Relaxed structures from a DFT study of O on N's site next to interstitial O in Si3N4 (P63/m); on the N site with 3 Si at a mean 1.73 Å

They can include metastable forms, forms that only their symmetry keeps from distorting, and reference structures, such as a clean host or a free molecule. Many lattices were held, and may come from another functional. Learned potentials proposed many of the starting structures, and made any amorphous part.

A supercell with the defect (95 N, 2 O and 72 Si atoms, net moment 1 μB), relaxed in HSE06:
169
Lattice="0 -13.173 0 11.4082 -6.5865 0 -3.8027 6.5865 11.6245" pbc="T T T"
N 8.624 -15.336 0.73
Si 5.409 -14.694 0.723
Si 10.034 -14.326 0.728
N 5.227 -12.97 0.725
N 1.389 -11.201 0.738
N 8.99 -11.212 0.722
Si -0.196 -10.502 0.729
Si 7.408 -10.513 0.726
N -0.002 -8.786 0.733
N 4.833 -8.785 0.73
N 7.63 -8.799 0.729
Si 1.592 -8.115 0.724
Si 9.209 -8.097 0.724
Si 6.248 -7.781 0.735
N 1.366 -6.389 0.736
N 9.005 -6.37 0.716
N 5.119 -4.619 0.736
N 1.029 -2.178 0.728
N 3.802 -2.163 0.733
Si 2.415 -1.132 0.73
Si 3.563 -3.856 0.777
Si 6.009 -5.071 2.143
N 7.599 -4.388 2.146
N 10.392 -17.588 2.177
Si 7.816 -15.846 2.177
N 6.228 -15.147 2.182
N 2.389 -13.373 2.189
N 9.998 -13.378 2.183
Si 5.19 -12.022 2.18
Si 9.813 -11.655 2.181
Si 2.217 -11.648 2.192
N 3.81 -10.982 2.189
N 6.595 -11.003 2.179
Si 4.016 -9.265 2.181
N 2.432 -8.557 2.179
N 10.043 -8.54 2.177
N 6.202 -6.8 2.166
Si 1.359 -5.435 2.183
Si 8.981 -5.427 2.173
N -0.01 -4.385 2.183
N 2.743 -4.385 2.198
Si 0.215 -2.673 2.183
N 8.623 -15.35 3.631
Si 5.393 -14.694 3.635
Si 10.028 -14.329 3.632
N 5.213 -12.969 3.635
N 1.377 -11.2 3.643
N 8.979 -11.201 3.633
Si -0.211 -10.5 3.63
Si 7.395 -10.497 3.633
N 0 -8.783 3.633
N 4.823 -8.763 3.634
N 7.606 -8.78 3.629
Si 1.593 -8.108 3.631
Si 9.198 -8.102 3.63
Si 6.224 -7.738 3.628
N 1.407 -6.382 3.636
N 9.007 -6.377 3.626
N 5.175 -4.623 3.614
Si 3.588 -3.915 3.64
N 1.019 -2.171 3.636
N 3.802 -2.197 3.637
Si 2.422 -1.153 3.64
Si 5.181 -12.018 5.088
Si 2.208 -11.651 5.101
N 3.801 -10.977 5.097
N 6.585 -10.998 5.085
Si 4.014 -9.261 5.086
N 2.428 -8.557 5.085
N -1.409 -6.791 5.084
N 6.193 -6.791 5.081
Si 1.38 -5.433 5.089
Si 8.982 -5.432 5.08
Si -1.591 -5.065 5.084
Si 6.01 -5.065 5.072
N 0.001 -4.39 5.086
N 2.784 -4.414 5.092
N 7.603 -4.389 5.075
Si 0.211 -2.673 5.087
Si 7.815 -2.673 5.084
N -1.374 -1.965 5.083
N 6.23 -1.967 5.088
N 2.394 -0.204 5.093
N -1.019 2.171 5.08
N 8.623 -15.345 6.535
N 5.207 -12.963 6.543
N 8.981 -11.199 6.535
Si -0.214 -10.503 6.531
Si 7.394 -10.498 6.538
N -0.001 -8.785 6.537
N 4.821 -8.764 6.539
N 7.605 -8.782 6.535
Si 1.591 -8.109 6.538
Si 9.198 -8.107 6.538
Si -1.38 -7.741 6.535
Si 6.224 -7.741 6.534
N 1.41 -6.384 6.541
N 9.009 -6.381 6.534
N 5.178 -4.615 6.53
Si 3.594 -3.91 6.54
N 1.021 -2.175 6.54
N 3.804 -2.194 6.544
Si 5.395 -1.515 6.542
Si 2.422 -1.151 6.545
N 1.372 -11.211 6.559
Si 5.179 -12.013 7.997
N 3.797 -10.974 8.024
N 6.588 -11.001 7.992
Si 4.014 -9.26 7.993
N 2.426 -8.561 7.991
N -1.414 -6.787 7.985
N 6.195 -6.792 7.984
Si 1.387 -5.436 7.994
Si -1.586 -5.062 7.985
Si 6.011 -5.068 7.984
N 0.007 -4.395 7.986
N 2.793 -4.418 7.994
N 7.595 -4.385 7.984
Si 0.213 -2.679 7.991
Si 7.82 -2.672 7.989
N -1.371 -1.969 7.991
N 6.24 -1.953 7.994
N 2.4 -0.213 8.007
Si -2.444 1.152 7.987
Si 2.207 1.516 8.029
N -1.059 2.2 7.974
Si 7.409 -10.501 9.441
N -0.001 -8.75 9.44
N 4.822 -8.75 9.44
N 7.604 -8.786 9.435
Si 1.607 -8.108 9.449
Si -1.387 -7.719 9.444
Si 6.231 -7.739 9.439
N 1.424 -6.384 9.448
N -2.415 -4.615 9.437
N 5.188 -4.626 9.444
Si 3.605 -3.926 9.446
N 1.031 -2.199 9.442
N 3.827 -2.212 9.444
Si -2.211 -1.528 9.446
Si 5.406 -1.511 9.448
Si 2.446 -1.195 9.438
N -2.438 0.199 9.434
N 1.318 1.969 9.436
Si -0.24 2.73 9.395
N -2.773 4.408 9.444
N 5.203 0.217 9.454
Si 5.213 -12.003 10.897
N 6.638 -11.024 10.897
O 3.988 -10.903 10.898
Si 4.036 -9.256 10.897
N 2.443 -8.578 10.899
N -1.419 -6.779 10.899
N 6.202 -6.796 10.896
Si 1.391 -5.433 10.899
Si -1.585 -5.05 10.9
Si 6.029 -5.072 10.895
N 0.012 -4.396 10.899
N 2.796 -4.418 10.898
N 7.621 -4.393 10.897
Si 0.209 -2.677 10.898
Si 7.825 -2.678 10.898
N -1.412 -2.048 10.897
N 6.246 -1.959 10.898
N 2.444 -0.256 10.899
O -0.094 0.232 10.894
Si 1.329 1.041 10.898
Si -2.416 1.125 10.897
N -1.037 2.24 10.898
